Relaxed structures from a DFT study of a C vacancy near the interface of SiO2 on 4H-SiC(1-100)

They can include metastable forms and reference structures, such as a clean host or a free molecule. Learned potentials proposed many of the starting structures, and made any amorphous part.

A periodic cell (C79H4O69Si112, charge -1, net moment 1 μB), relaxed in r2SCAN:
264
Lattice="12.3112 0 0 0 10.0772 0 -0.1149 0.7693 25.09" pbc="T T T"
Si 7.627 5.185 0.201
Si 4.534 5.299 0.186
C 7.764 7.091 0.214
C 1.495 7.204 0.247
C 4.61 7.214 0.163
H 3.046 10.06 0.195
Si 1.485 5.313 0.325
Si 10.753 5.163 0.363
C 10.746 7.058 0.382
Si 3.035 2.806 1.15
C 6.078 4.599 1.064
C 9.156 4.562 1.139
Si 3.061 7.788 1.146
Si 6.166 7.796 1.072
Si -0.006 2.672 1.182
Si 6.096 2.715 1.168
C -0.005 4.557 1.182
C 3.04 4.701 1.195
Si 9.216 7.781 1.211
Si 12.287 7.783 1.197
C 3.05 9.656 1.217
C 6.168 9.678 1.181
C 9.191 9.677 1.199
C 12.242 9.661 1.21
Si 9.18 2.719 1.254
C 4.555 2.128 2.04
Si 1.509 0.219 2.068
Si 4.596 0.229 2.056
Si 7.661 0.215 2.119
Si 10.727 0.207 2.113
C 1.541 2.112 2.061
C 7.625 2.112 2.106
C 10.747 2.102 2.08
Si 6.113 5.244 2.892
Si 9.182 5.235 2.927
C 6.152 7.143 2.866
C 3.059 7.165 2.93
Si 12.289 5.223 2.958
Si 3.051 5.277 2.962
C 9.209 7.133 2.956
C 12.292 7.125 2.951
Si 4.574 2.738 3.847
Si 10.744 2.725 3.843
C 1.515 4.619 3.847
C 4.589 4.628 3.817
C 7.648 4.618 3.809
C 10.732 4.613 3.818
Si 1.518 7.777 3.841
Si 4.606 7.784 3.805
Si 7.666 7.768 3.829
Si 10.751 7.753 3.848
C 1.512 9.665 3.843
C 4.598 9.67 3.832
Si 1.528 2.731 3.86
Si 7.639 2.731 3.881
C 10.739 9.641 3.864
C 7.66 9.656 3.871
Si 12.284 0.203 4.739
C 9.205 2.099 4.722
C 12.282 2.1 4.715
Si 3.061 0.209 4.752
Si 6.114 0.216 4.766
Si 9.204 0.202 4.751
C 3.071 2.107 4.771
C 6.086 2.111 4.775
Si 10.739 5.244 5.603
Si 1.497 5.264 5.616
Si 4.592 5.268 5.593
Si 7.673 5.269 5.586
C 10.749 7.132 5.612
C 1.506 7.151 5.611
C 4.6 7.157 5.582
C 7.679 7.152 5.593
C 6.149 4.674 6.445
Si 9.214 2.721 6.493
Si 12.272 2.722 6.486
C 9.21 4.61 6.477
C 12.267 4.61 6.494
C 3.032 4.667 6.476
Si 3.061 7.763 6.505
Si 6.134 7.768 6.496
Si 9.212 7.762 6.498
Si 12.28 7.758 6.51
C 3.05 9.642 6.513
C 6.127 9.647 6.517
C 9.216 9.646 6.513
C 12.279 9.643 6.506
Si 3.039 2.796 6.555
Si 6.121 2.81 6.564
C 7.694 2.087 7.349
C 1.471 2.086 7.353
C 10.751 2.098 7.395
Si 1.511 10.273 7.385
Si 7.668 10.277 7.382
Si 10.751 10.277 7.403
Si 4.586 10.268 7.494
Si 6.114 5.227 8.232
Si 3.065 5.22 8.28
Si 9.208 5.225 8.262
Si 12.264 5.222 8.282
C -0.039 7.114 8.288
C 3.056 7.109 8.277
C 6.153 7.113 8.253
C 9.215 7.117 8.268
Si 4.609 2.512 8.624
Si 1.496 2.678 9.118
Si 7.66 2.688 9.111
C 4.607 4.547 9.1
C 1.489 4.572 9.138
C 7.657 4.581 9.084
C 7.689 9.616 9.146
Si 10.753 2.707 9.185
C 10.727 4.598 9.209
Si 1.515 7.731 9.153
Si 4.623 7.675 9.168
Si 7.678 7.739 9.152
Si 10.733 7.742 9.184
C 4.596 9.504 9.197
C 1.496 9.611 9.158
C 10.757 9.631 9.177
C 3.084 2.001 9.807
C 6.087 2.021 9.852
C 9.201 2.067 10.017
Si 3.066 10.193 10.005
Si 6.125 10.227 9.988
Si 9.216 10.262 10.045
C -0.016 2.085 10.101
Si -0.021 10.258 10.083
Si 7.647 5.211 10.826
Si 4.645 5.15 10.915
Si 1.486 5.21 10.901
C 4.668 7.043 10.941
C 1.518 7.101 10.93
C 7.686 7.109 10.938
Si 10.717 5.241 11.017
C 10.715 7.134 10.996
Si 3.071 2.66 11.512
Si 6.049 2.64 11.607
C 3.036 4.545 11.711
Si 9.209 2.665 11.783
C 6.202 4.506 11.811
C 9.118 4.541 11.768
Si -0.024 7.742 11.808
Si 3.117 7.656 11.769
Si 6.169 7.76 11.826
C 3.073 9.529 11.799
C 6.143 9.635 11.762
C 9.223 9.673 11.837
Si -0.008 2.732 11.908
C -0.045 4.628 11.921
Si 9.177 7.796 11.872
C -0.021 9.604 11.882
C 4.525 2.055 12.534
C 1.632 2.021 12.588
C 7.586 2.086 12.581
Si 4.596 10.246 12.631
C 10.739 2.069 12.711
Si 1.573 10.196 12.671
Si 7.643 10.301 12.658
Si 10.761 10.273 12.787
O 8.674 4.913 13.139
O 3.269 6.886 13.23
O -0.059 7.081 13.315
Si 2.994 5.288 13.416
Si 7.123 4.406 13.476
O 6.384 7.468 13.465
O 8.979 7.542 13.511
Si 0.092 5.48 13.603
H 10.672 2.463 13.735
O 7.268 2.794 13.835
O 2.142 2.49 13.889
H 4.628 9.821 14.049
Si 3.782 2.741 14.062
O 1.571 5.197 14.18
O 1.702 9.712 14.219
O 7.615 9.705 14.184
O 4.017 4.366 14.293
Si 7.655 8.075 14.326
O 10.817 9.816 14.369
O 6.632 5.085 14.829
O 11.391 5.079 14.803
O 4.194 2.057 15.449
O 2.782 7.724 15.737
Si 1.751 8.985 15.652
O 7.645 7.803 15.927
Si 11.182 9.399 15.892
O 0.229 8.505 15.97
Si 6.107 5.139 16.346
Si 11.339 4.676 16.364
O 5.075 6.392 16.439
O 11.024 3.088 16.456
O 9.951 8.666 16.614
O 2.276 10.082 16.741
O 11.513 0.604 16.81
Si 3.987 7.51 16.812
Si 4.193 2.822 16.873
O 5.484 3.766 16.934
O 2.953 3.844 17.074
O 0.452 4.921 17.143
O 10.13 5.446 17.095
O 4.627 9.01 17.072
O 7.425 5.248 17.233
Si 8.495 8.342 17.234
Si 11.7 2.026 17.471
O 0.939 2.413 17.724
Si 3.592 10.138 17.695
Si 1.54 3.918 17.833
O 4.177 1.561 17.9
Si 8.789 5.524 17.999
O 7.772 9.632 17.964
O 3.266 7.093 18.212
O 8.655 7.13 18.339
O 11.031 2.148 18.933
O 8.876 4.363 19.15
O 3.201 9.591 19.175
O 1.825 4.33 19.372
Si 3.344 8.014 19.547
Si 8.02 10.203 19.498
O 9.595 9.793 19.618
O 7.892 1.787 19.788
O 4.822 7.773 20.147
Si 8.558 3.253 20.323
O 11.699 8.167 20.352
Si 11.285 2.171 20.533
O 2.092 7.617 20.465
O 7.016 9.319 20.475
Si 10.676 9.384 20.746
Si 1.219 4.347 20.872
O 11.541 0.652 21.046
O 0.205 3.092 21.013
O 9.909 2.801 21.102
O 0.403 5.746 21.058
Si 0.621 7.356 21.074
Si 6.108 8.074 21.075
O 6.931 6.682 21.25
O 7.788 4.189 21.445
O 9.678 8.994 21.947
O 2.441 4.155 21.954
Si 7.805 5.658 22.172
O 9.243 6.445 22.35
O 5.483 8.361 22.531
O 0.63 7.914 22.577
Si 9.376 7.91 23.077
O 2.936 8.991 23.123
Si 2.746 4.524 23.506
Si 4.475 8.95 23.628
O 7.318 5.484 23.722
Si 1.407 8.811 23.658
O 0.76 10.322 23.693
O 4.097 5.438 23.761
O 4.97 10.514 23.751
O 7.643 0.919 23.878
O 10.492 0.901 23.912
O 1.461 5.442 23.912
O 7.997 8.258 23.906
H 10.694 5.519 24.041
O 10.654 8.146 24.051
Si 6.169 1.139 24.581
Si 11.985 1.06 24.586
Si 9.065 1.228 24.626
O 2.864 3.282 24.586
O -0.078 2.677 24.786
O 5.955 2.748 24.774
O 9.061 2.85 24.839

A periodic cell (C79H4O69Si112, charge -1, net moment 1 μB), relaxed in r2SCAN:
264
Lattice="12.3112 0 0 0 10.0772 0 -0.1149 0.7693 25.09" pbc="T T T"
Si 7.633 5.174 0.2
Si 4.54 5.288 0.188
C 7.771 7.08 0.213
C 1.504 7.196 0.246
C 4.618 7.204 0.163
H 3.055 10.051 0.193
Si 1.493 5.304 0.326
Si 10.762 5.153 0.361
C 10.756 7.048 0.379
C 6.085 4.586 1.065
C 9.164 4.552 1.136
Si 3.069 7.779 1.145
Si 6.173 7.784 1.071
Si 0.008 2.664 1.189
Si 6.103 2.702 1.17
Si 9.192 2.708 1.248
Si 3.045 2.798 1.157
C 0.003 4.549 1.183
C 3.048 4.692 1.198
Si 9.226 7.769 1.208
Si 12.295 7.775 1.195
C 3.06 9.647 1.215
C 6.178 9.666 1.178
C 9.205 9.665 1.191
C 12.254 9.654 1.208
C 4.563 2.118 2.049
Si 1.52 0.215 2.069
Si 4.605 0.219 2.054
Si 7.676 0.199 2.109
Si 10.739 0.198 2.109
C 1.554 2.107 2.076
C 7.639 2.095 2.096
C 10.757 2.092 2.079
Si 6.117 5.228 2.893
Si 9.188 5.221 2.926
C -0.011 7.119 2.949
C 6.158 7.128 2.864
C 3.064 7.157 2.929
Si 12.295 5.215 2.959
Si 3.055 5.268 2.966
C 9.218 7.118 2.952
Si 10.755 2.715 3.841
C 1.519 4.616 3.85
C 4.593 4.616 3.82
C 7.652 4.599 3.806
C 10.737 4.603 3.817
Si 7.675 7.745 3.824
Si 10.759 7.744 3.844
Si 1.525 7.777 3.839
Si 4.612 7.771 3.804
C 1.524 9.665 3.842
C 4.607 9.657 3.828
Si 1.547 2.727 3.885
Si 4.58 2.726 3.863
Si 7.654 2.713 3.868
C 7.681 9.633 3.857
C 10.751 9.632 3.859
Si -0.017 0.2 4.736
Si 6.137 0.189 4.74
Si 9.217 0.188 4.743
C -0.022 2.096 4.719
C 9.216 2.086 4.719
Si 3.072 0.218 4.752
C 3.089 2.114 4.821
C 6.109 2.083 4.755
Si 4.583 5.247 5.598
Si 7.662 5.228 5.589
Si 10.738 5.236 5.601
Si 1.494 5.27 5.614
C 4.605 7.141 5.582
C 7.682 7.115 5.589
C 10.752 7.124 5.609
C 1.506 7.158 5.608
Si 9.225 2.709 6.492
Si 12.265 2.721 6.49
C 6.126 4.606 6.46
C 9.208 4.597 6.478
C 12.263 4.611 6.494
C 3.016 4.688 6.477
Si 6.147 7.742 6.482
Si 9.215 7.745 6.492
Si -0.03 7.76 6.506
Si 3.065 7.766 6.499
C -0.024 9.642 6.504
C 6.167 9.606 6.486
C 9.231 9.63 6.504
C 3.064 9.652 6.506
Si 6.147 2.7 6.559
Si 3.031 2.816 6.663
C 1.437 2.087 7.369
C 7.718 2.066 7.353
C 10.749 2.094 7.397
Si 1.515 10.28 7.383
Si 4.647 10.27 7.408
Si 7.691 10.256 7.372
Si 10.759 10.274 7.399
Si 6.112 5.221 8.228
C 6.151 7.109 8.245
Si 3.051 5.243 8.274
Si 9.205 5.224 8.26
Si 12.258 5.227 8.281
C 3.053 7.13 8.277
C 9.214 7.116 8.266
C 12.271 7.12 8.286
Si 4.5 2.641 8.664
Si 1.471 2.686 9.127
Si 7.651 2.691 9.108
C 1.482 4.584 9.141
C 4.598 4.582 9.113
C 7.654 4.584 9.082
Si 4.624 7.707 9.147
Si 7.676 7.742 9.147
C 7.687 9.621 9.141
Si 10.743 2.711 9.186
C 10.723 4.602 9.21
Si 1.51 7.745 9.153
Si 10.731 7.746 9.182
C 1.494 9.623 9.156
C 4.603 9.557 9.15
C 10.757 9.635 9.175
C 3.059 2.015 9.83
C 6.056 2.054 9.834
C 9.19 2.072 10.018
Si 3.067 10.213 9.989
Si 6.122 10.261 9.969
Si 9.214 10.268 10.042
C -0.032 2.093 10.113
Si -0.025 10.268 10.083
Si 7.643 5.222 10.823
Si 1.48 5.223 10.903
Si 4.64 5.181 10.923
C 1.514 7.115 10.93
C 4.663 7.076 10.927
C 7.682 7.12 10.932
Si 10.712 5.25 11.016
C 10.711 7.143 10.994
Si 3.058 2.676 11.527
Si 6.039 2.657 11.599
C 3.032 4.564 11.713
C 6.138 9.658 11.744
Si 9.201 2.676 11.781
C 6.196 4.526 11.81
C 9.113 4.551 11.765
Si 3.113 7.676 11.763
Si -0.029 7.754 11.808
Si 6.166 7.783 11.815
C 3.073 9.546 11.784
C 9.219 9.683 11.834
Si -0.019 2.743 11.918
C -0.051 4.639 11.925
Si 9.173 7.806 11.869
C -0.024 9.616 11.882
C 4.518 2.073 12.535
C 1.623 2.035 12.601
C 7.576 2.102 12.574
Si 4.593 10.264 12.622
Si 7.637 10.317 12.648
C 10.727 2.079 12.717
Si 1.572 10.21 12.667
Si 10.756 10.284 12.786
O 8.669 4.923 13.137
O 3.273 6.903 13.223
O 12.245 7.094 13.315
Si 2.992 5.307 13.418
Si 7.118 4.418 13.473
O 6.377 7.49 13.454
O 8.972 7.553 13.507
Si 0.087 5.494 13.605
H 10.655 2.47 13.742
O 7.259 2.806 13.831
O 2.137 2.503 13.901
H 4.628 9.831 14.037
Si 3.779 2.756 14.066
O 1.569 5.219 14.18
O 1.713 9.715 14.211
O 7.608 9.72 14.174
O 4.012 4.382 14.295
Si 7.649 8.09 14.319
O 10.814 9.822 14.367
O 6.627 5.099 14.825
O 11.392 5.09 14.808
O 4.199 2.067 15.449
Si 1.755 8.99 15.646
O 2.785 7.729 15.734
O 7.642 7.817 15.92
Si 11.183 9.404 15.889
O 0.232 8.513 15.962
Si 6.109 5.146 16.345
Si 11.344 4.681 16.368
O 5.078 6.398 16.441
O 11.029 3.093 16.455
O 9.954 8.666 16.61
O 2.28 10.088 16.737
O 11.513 0.607 16.807
Si 3.989 7.515 16.812
Si 4.197 2.828 16.875
O 5.488 3.772 16.935
O 2.957 3.849 17.077
O 0.457 4.924 17.146
O 10.136 5.45 17.102
O 4.628 9.015 17.071
O 7.432 5.251 17.224
Si 8.495 8.347 17.229
Si 11.703 2.028 17.47
O 0.943 2.415 17.722
Si 3.594 10.142 17.694
Si 1.544 3.919 17.836
O 4.181 1.565 17.899
Si 8.791 5.527 17.999
O 7.775 9.636 17.961
O 3.265 7.098 18.21
O 8.654 7.134 18.334
O 11.035 2.149 18.931
O 8.874 4.364 19.149
O 3.202 9.594 19.173
O 1.83 4.327 19.375
Si 3.345 8.016 19.546
Si 8.023 10.202 19.497
O 9.598 9.791 19.617
O 7.895 1.785 19.786
O 4.824 7.775 20.143
Si 8.56 3.252 20.32
O 11.702 8.164 20.354
Si 11.287 2.169 20.532
O 2.095 7.618 20.463
O 7.019 9.316 20.472
Si 10.678 9.38 20.746
Si 1.224 4.342 20.876
O 11.542 0.65 21.044
O 0.208 3.09 21.013
O 9.911 2.801 21.099
O 0.41 5.743 21.059
Si 0.625 7.353 21.075
Si 6.113 8.07 21.071
O 6.936 6.677 21.243
O 7.789 4.184 21.443
O 9.68 8.989 21.947
O 2.445 4.145 21.958
Si 7.807 5.654 22.17
O 9.246 6.439 22.347
O 5.49 8.35 22.529
O 0.635 7.91 22.578
Si 9.38 7.903 23.075
O 2.945 8.981 23.121
Si 2.752 4.513 23.51
Si 4.483 8.939 23.627
O 7.32 5.478 23.719
Si 1.416 8.804 23.658
O 0.774 10.316 23.692
O 4.98 10.503 23.748
O 4.103 5.427 23.763
O 7.653 0.913 23.875
O 10.508 0.897 23.906
O 1.468 5.433 23.914
O 8.001 8.249 23.905
H 10.703 5.509 24.039
O 10.659 8.138 24.048
Si 6.178 1.128 24.579
Si 12 1.054 24.586
Si 9.079 1.22 24.62
O 2.87 3.273 24.592
O -0.06 2.671 24.793
O 5.958 2.736 24.776
O 9.076 2.842 24.832

A periodic cell (C79H4O69Si112, charge -1, net moment 1 μB), relaxed in r2SCAN:
264
Lattice="12.3112 0 0 0 10.0772 0 -0.1149 0.7693 25.09" pbc="T T T"
Si 7.619 5.172 0.202
Si 4.528 5.285 0.189
C 7.756 7.079 0.214
C 1.488 7.19 0.246
C 4.604 7.2 0.163
H 3.04 10.043 0.192
Si 1.478 5.297 0.326
Si 10.744 5.149 0.364
C 10.737 7.043 0.381
C 9.147 4.55 1.142
C 6.072 4.586 1.068
Si 3.054 7.772 1.145
Si 6.159 7.783 1.072
Si 6.086 2.702 1.177
Si 12.293 2.657 1.177
Si 3.029 2.79 1.152
C 12.298 4.542 1.181
C 3.034 4.685 1.196
Si 9.207 7.768 1.211
Si 12.277 7.767 1.195
C 3.042 9.64 1.214
C 12.228 9.646 1.203
C 6.16 9.665 1.181
C 9.18 9.664 1.198
Si 9.166 2.707 1.263
C 4.548 2.113 2.05
Si 1.496 0.201 2.058
Si 4.587 0.215 2.055
Si 7.651 0.205 2.121
Si 10.716 0.194 2.11
C 1.528 2.093 2.052
C 7.611 2.101 2.122
C 10.736 2.088 2.08
Si 6.108 5.229 2.897
Si 9.175 5.222 2.93
C 3.053 7.147 2.928
C 6.146 7.129 2.867
C 12.283 7.107 2.948
Si 12.283 5.206 2.959
Si 3.047 5.258 2.965
C 9.201 7.121 2.956
Si 10.735 2.711 3.843
C 1.511 4.596 3.845
C 4.584 4.611 3.822
C 7.643 4.608 3.814
C 10.726 4.599 3.819
Si 10.744 7.739 3.845
Si 1.51 7.752 3.837
Si 4.601 7.766 3.804
Si 7.66 7.76 3.829
C 1.493 9.64 3.83
C 4.591 9.653 3.829
Si 1.516 2.709 3.851
Si 4.565 2.721 3.865
Si 7.621 2.722 3.905
C 7.651 9.649 3.87
C 10.727 9.628 3.86
Si 3.039 0.182 4.728
Si 9.196 0.193 4.749
Si 12.273 0.187 4.732
C 9.198 2.09 4.727
C 12.272 2.084 4.713
Si 6.105 0.216 4.763
C 3.046 2.078 4.754
C 6.068 2.109 4.824
Si 1.507 5.222 5.62
Si 4.597 5.242 5.6
Si 10.741 5.232 5.602
Si 7.673 5.264 5.588
C 1.501 7.112 5.606
C 4.596 7.136 5.583
C 7.678 7.149 5.593
C 10.745 7.119 5.61
Si 9.224 2.715 6.498
Si 12.265 2.707 6.486
C 3.051 4.603 6.492
C 9.213 4.606 6.48
C 12.268 4.595 6.496
C 6.158 4.676 6.453
Si 3.05 7.735 6.49
Si 12.278 7.74 6.504
Si 6.131 7.764 6.49
Si 9.211 7.756 6.495
C 3.013 9.599 6.481
C 6.119 9.647 6.508
C 9.21 9.638 6.511
C 12.266 9.624 6.498
Si 3.026 2.685 6.564
Si 6.136 2.807 6.668
C 1.446 2.062 7.359
C 7.729 2.082 7.368
C 10.754 2.091 7.398
Si 1.49 10.252 7.375
Si 4.533 10.272 7.396
Si 7.668 10.277 7.38
Si 10.745 10.271 7.399
Si 6.13 5.248 8.23
Si 3.068 5.216 8.277
Si 9.215 5.229 8.263
Si 12.269 5.219 8.281
C -0.036 7.112 8.287
C 3.059 7.108 8.27
C 6.157 7.131 8.253
C 9.218 7.121 8.268
Si 4.705 2.659 8.687
Si 1.505 2.681 9.114
Si 7.686 2.696 9.123
C 1.495 4.576 9.138
C 4.621 4.589 9.121
C 7.666 4.591 9.09
Si 1.518 7.735 9.149
Si 4.624 7.711 9.146
C 4.594 9.564 9.145
C 7.691 9.628 9.146
Si 10.764 2.709 9.186
C 10.735 4.601 9.211
Si 10.736 7.745 9.183
Si 7.683 7.751 9.152
C 1.499 9.616 9.153
C 10.76 9.634 9.176
C 3.116 2.035 9.791
C 6.112 2.044 9.882
C 9.219 2.075 10.031
Si 3.072 10.227 9.983
Si 6.126 10.252 9.974
Si 9.221 10.271 10.047
C -0.004 2.09 10.102
Si -0.017 10.264 10.079
Si 7.657 5.226 10.831
Si 1.494 5.221 10.9
Si 4.654 5.187 10.93
C 1.523 7.112 10.927
C 4.672 7.081 10.927
C 7.691 7.123 10.937
Si 10.725 5.25 11.017
C 10.719 7.143 10.995
Si 3.083 2.68 11.507
Si 6.065 2.659 11.629
C 3.046 4.566 11.712
C 6.145 9.655 11.749
Si 9.221 2.678 11.794
C 6.211 4.529 11.822
C 9.128 4.553 11.773
Si 3.121 7.68 11.76
Si -0.02 7.752 11.807
Si 6.175 7.783 11.82
C 3.08 9.553 11.78
C 9.228 9.684 11.838
Si 0.001 2.743 11.906
C -0.036 4.638 11.921
Si 9.182 7.808 11.873
C -0.015 9.614 11.88
C 4.532 2.073 12.537
C 1.642 2.038 12.582
C 7.598 2.104 12.596
Si 4.6 10.264 12.623
C 10.752 2.08 12.717
Si 1.581 10.213 12.661
Si 7.646 10.317 12.656
Si 10.768 10.285 12.786
O 8.688 4.928 13.144
O 3.279 6.907 13.221
O -0.056 7.092 13.314
Si 3.002 5.309 13.416
Si 7.138 4.425 13.486
O 6.383 7.484 13.457
O 8.979 7.554 13.512
Si 0.098 5.491 13.603
H 10.692 2.471 13.742
O 2.146 2.508 13.884
O 7.282 2.813 13.851
H 4.629 9.829 14.037
Si 3.784 2.759 14.062
O 1.58 5.219 14.18
O 1.716 9.723 14.208
O 7.611 9.715 14.18
O 4.023 4.384 14.293
Si 7.654 8.086 14.324
O 10.821 9.827 14.368
O 6.647 5.107 14.838
O 11.4 5.084 14.802
O 4.192 2.068 15.447
Si 1.757 8.995 15.641
O 2.786 7.734 15.729
O 7.644 7.811 15.925
Si 11.185 9.404 15.889
O 0.235 8.514 15.958
O 11.03 3.086 16.449
Si 11.34 4.675 16.362
Si 6.107 5.15 16.351
O 5.072 6.399 16.438
O 9.954 8.664 16.604
O 2.279 10.091 16.734
O 11.512 0.601 16.818
Si 3.986 7.519 16.81
Si 4.193 2.83 16.872
O 5.484 3.773 16.929
O 2.952 3.851 17.074
O 0.448 4.922 17.148
O 10.122 5.438 17.087
O 4.627 9.018 17.072
Si 8.499 8.345 17.231
O 7.415 5.26 17.252
Si 11.701 2.026 17.471
O 0.941 2.413 17.721
Si 3.592 10.145 17.693
Si 1.539 3.918 17.835
O 4.178 1.567 17.898
Si 8.79 5.526 18.002
O 7.774 9.633 17.961
O 3.258 7.102 18.207
O 8.667 7.135 18.337
O 11.032 2.153 18.932
O 8.879 4.364 19.152
O 3.197 9.597 19.171
O 1.826 4.324 19.374
Si 3.338 8.019 19.544
Si 8.018 10.202 19.497
O 9.593 9.793 19.619
O 7.89 1.786 19.785
O 4.817 7.776 20.141
Si 8.556 3.252 20.321
O 11.696 8.164 20.351
Si 11.282 2.169 20.533
O 2.088 7.62 20.462
O 7.013 9.316 20.472
Si 10.672 9.38 20.747
Si 1.218 4.341 20.873
O 11.537 0.649 21.045
O 0.203 3.089 21.015
O 9.905 2.798 21.102
O 0.404 5.742 21.053
Si 0.618 7.351 21.071
Si 6.103 8.073 21.073
O 6.923 6.679 21.249
O 7.781 4.185 21.442
O 9.674 8.986 21.947
O 2.439 4.146 21.955
Si 7.796 5.653 22.172
O 9.235 6.438 22.348
O 5.475 8.358 22.527
O 0.624 7.902 22.577
Si 9.37 7.902 23.076
O 2.928 8.981 23.125
Si 2.743 4.51 23.508
Si 4.466 8.94 23.628
O 7.311 5.476 23.721
Si 1.398 8.799 23.659
O 0.747 10.308 23.69
O 4.093 5.425 23.763
O 4.958 10.505 23.754
O 7.63 0.908 23.876
O 10.476 0.892 23.908
O 1.456 5.426 23.913
O 7.991 8.248 23.906
H 10.682 5.504 24.042
O 10.648 8.134 24.051
Si 11.971 1.046 24.581
Si 6.158 1.128 24.584
Si 9.051 1.217 24.627
O 2.861 3.267 24.588
O -0.093 2.663 24.78
O 5.948 2.737 24.782
O 9.041 2.838 24.848
